Relaxed point defects in Te6Sn2Ra3 (R-3c)

Each is one defect in a periodic cell, named by the atoms that it adds and removes. Nearby atoms may have rearranged, and its site needn't be the most stable one. Unless it was free, the lattice is the bulk crystal's, which may come from another functional.

One interstitial H atom (HRa18Sn12Te36, charge +1), loosely relaxed in r2SCAN:
67
Lattice="6.8953 11.943 0 13.7906 0 0 0 0 -18.0894" pbc="T T T"
H 9.592 11.389 -17.471
Te 16.393 7.57 -17.071
Te 12.102 5.873 -17.047
Te 12.773 10.511 -17.031
Sn 20.51 11.936 -16.706
Ra 15.3 4.104 -16.622
Ra 16.408 11.28 -16.568
Sn 13.75 7.997 -16.459
Ra 9.569 8.425 -16.508
Te 2.604 0.374 -16.077
Te 12.087 2.141 -16.087
Te 5.965 9.405 -16.053
Te 8.602 1.881 -14.02
Te 4.182 3.431 -14.029
Te 7.754 6.434 -14.03
Sn 13.773 7.94 -13.673
Ra 11.079 4.646 -13.49
Ra 17.942 7.249 -13.536
Ra 12.359 11.886 -13.47
Sn 6.843 3.909 -13.448
Te 14.717 5.424 -13.119
Te 11.127 8.382 -13.08
Te 15.5 9.99 -13.072
Te 9.521 11.469 -11.058
Te 12.859 2.506 -11.021
Te 18.96 9.874 -11.032
Sn 6.869 3.957 -10.662
Ra 9.609 0.673 -10.52
Ra 2.679 3.271 -10.527
Ra 8.375 7.941 -10.535
Sn 6.889 11.929 -10.434
Te 5.978 1.438 -10.057
Te 9.506 4.427 -10.068
Te 5.159 6.023 -10.089
Te 15.511 5.898 -8.015
Te 11.155 7.491 -8.02
Te 14.711 10.476 -8.02
Sn 0.01 0 -7.648
Ra 11.084 11.238 -7.568
Ra 12.301 3.991 -7.539
Ra 17.995 8.651 -7.546
Sn 13.795 7.959 -7.435
Te 11.158 0.457 -7.072
Te 7.83 9.428 -7.05
Te 1.731 2.051 -7.046
Te 5.214 1.961 -5.069
Te 9.573 3.551 -4.999
Te 5.983 6.518 -4.986
Sn 13.819 7.966 -4.651
Ra 8.434 0 -4.579
Ra 2.726 4.697 -4.547
Ra 9.627 7.283 -4.545
Sn 6.931 4.004 -4.431
Te 12.902 5.449 -4.054
Te 12.102 10.037 -4.078
Te 16.453 8.446 -4.042
Te 18.102 11.505 -1.981
Te 14.792 2.529 -1.933
Te 8.712 9.932 -1.833
Ra 4.34 0.736 -1.686
Sn 6.929 3.995 -1.647
Ra 11.119 3.337 -1.542
Ra 5.398 7.981 -1.509
Sn 0.045 0.032 -1.4
Te 7.901 1.484 -1.063
Te 8.628 6.072 -1.07
Te 4.291 4.454 -1.038

One interstitial H atom (HRa18Sn12Te36, charge -1), relaxed in r2SCAN:
67
Lattice="6.8953 11.943 0 13.7906 0 0 0 0 -18.0894" pbc="T T T"
Sn 13.801 7.94 -17.454
Te 12.073 5.795 -16.995
Te 16.521 7.526 -16.99
Te 12.783 10.498 -16.999
Sn 6.9 11.923 -16.65
Ra 15.302 3.982 -16.494
Ra 9.622 8.604 -16.508
Ra 16.457 11.228 -16.512
Te 2.638 0.46 -16.054
Te 12.065 2.02 -16.052
Te 5.986 9.401 -16.087
Sn 13.799 7.95 -14.326
Te 8.623 1.911 -14.035
Te 4.267 3.5 -14.035
Te 7.828 6.479 -14.019
Sn 6.904 3.965 -13.487
Ra 11.161 4.706 -13.514
Ra 17.924 7.281 -13.526
Ra 12.322 11.868 -13.519
Te 14.716 5.482 -13.171
Te 11.195 8.407 -13.197
Te 15.489 9.973 -13.187
Te 12.821 2.481 -10.996
Te 19.016 9.837 -11.007
Te 9.557 11.528 -10.992
Sn 6.909 3.964 -10.705
Ra 9.583 0.58 -10.645
Ra 2.649 3.36 -10.64
Ra 8.502 7.957 -10.641
Sn 6.906 11.927 -10.423
Te 5.998 1.451 -10.07
Te 9.541 4.421 -10.051
Te 5.206 6.029 -10.068
Te 15.492 5.866 -7.965
Te 11.156 7.501 -7.986
Te 14.728 10.455 -7.975
Sn 6.903 11.93 -7.642
Ra 12.248 3.964 -7.525
Ra 18.028 8.584 -7.536
Ra 11.111 11.283 -7.537
Sn 13.796 7.946 -7.374
Te 11.143 0.401 -7.08
Te 1.704 2.066 -7.061
Te 7.871 9.422 -7.069
Te 5.196 1.885 -4.964
Te 9.555 3.535 -4.952
Te 5.94 6.466 -4.975
Sn 13.798 7.946 -4.591
Ra 2.686 4.612 -4.488
Ra 9.568 7.299 -4.498
Ra 15.339 11.916 -4.504
Sn 6.9 3.96 -4.388
Te 12.857 5.434 -4.023
Te 16.447 8.389 -4.017
Te 12.101 10.028 -4.023
Te 8.606 9.873 -1.96
Te 18.051 11.469 -1.964
Te 14.697 2.508 -1.942
Sn 6.893 3.965 -1.609
Ra 4.224 0.643 -1.438
Ra 11.089 3.319 -1.425
Ra 5.356 7.946 -1.443
Sn 6.895 11.932 -1.342
H 13.807 7.941 -1.102
Te 7.868 1.467 -1.025
Te 4.246 4.371 -1.026
Te 8.585 6.045 -1.029

One interstitial H atom (HRa18Sn12Te36, atomic moments summing to 0.6 μB), loosely relaxed in r2SCAN:
67
Lattice="6.8953 11.943 0 13.7906 0 0 0 0 -18.0894" pbc="T T T"
H 9.538 11.417 -17.382
Te 12.053 5.867 -17.077
Te 16.465 7.596 -17.071
Te 12.768 10.499 -17.06
Ra 15.282 4.086 -16.674
Sn 13.772 7.979 -16.628
Ra 16.449 11.307 -16.609
Ra 9.535 8.479 -16.535
Sn 13.717 0.012 -16.24
Te 2.937 0.646 -16.163
Te 11.998 2.208 -16.156
Te 5.852 9.313 -16.148
Te 8.559 1.837 -14.009
Te 4.173 3.459 -14.025
Te 7.795 6.406 -14.027
Sn 13.776 7.929 -13.832
Ra 11.093 4.604 -13.555
Ra 17.972 7.258 -13.577
Sn 6.842 3.897 -13.46
Ra 12.335 11.857 -13.514
Te 14.706 5.424 -13.161
Te 11.138 8.365 -13.132
Te 15.502 9.955 -13.102
Te 12.839 2.481 -11.03
Te 18.973 9.855 -11.035
Te 9.523 11.46 -11.049
Sn 6.868 3.942 -10.678
Ra 9.577 0.625 -10.555
Ra 2.657 3.29 -10.565
Ra 8.415 7.913 -10.563
Sn 6.89 11.915 -10.431
Te 5.95 1.433 -10.073
Te 9.51 4.393 -10.082
Te 5.171 6.012 -10.086
Te 15.498 5.884 -8.02
Te 11.146 7.506 -8.008
Te 14.726 10.472 -7.995
Sn 6.902 11.939 -7.65
Ra 12.266 3.987 -7.543
Ra 18.008 8.617 -7.55
Ra 11.099 11.264 -7.545
Sn 13.795 7.955 -7.434
Te 11.15 0.441 -7.089
Te 1.717 2.06 -7.067
Te 7.84 9.43 -7.055
Te 5.223 1.941 -5.06
Te 9.57 3.555 -5
Te 5.984 6.508 -5.021
Sn 13.817 7.971 -4.655
Ra 8.479 0.003 -4.511
Ra 2.71 4.65 -4.511
Ra 9.601 7.339 -4.481
Sn 6.926 4 -4.431
Te 12.896 5.457 -4.057
Te 16.459 8.426 -4.061
Te 12.117 10.046 -4.06
Te 14.733 2.49 -1.893
Te 18.138 11.514 -1.919
Te 8.664 9.956 -1.797
Ra 4.296 0.741 -1.652
Sn 6.913 4.003 -1.651
Ra 11.128 3.315 -1.55
Ra 5.407 8.025 -1.541
Te 7.88 1.499 -1.071
Te 4.279 4.47 -1.066
Te 8.609 6.076 -1.085
Sn 0.027 0.035 -1
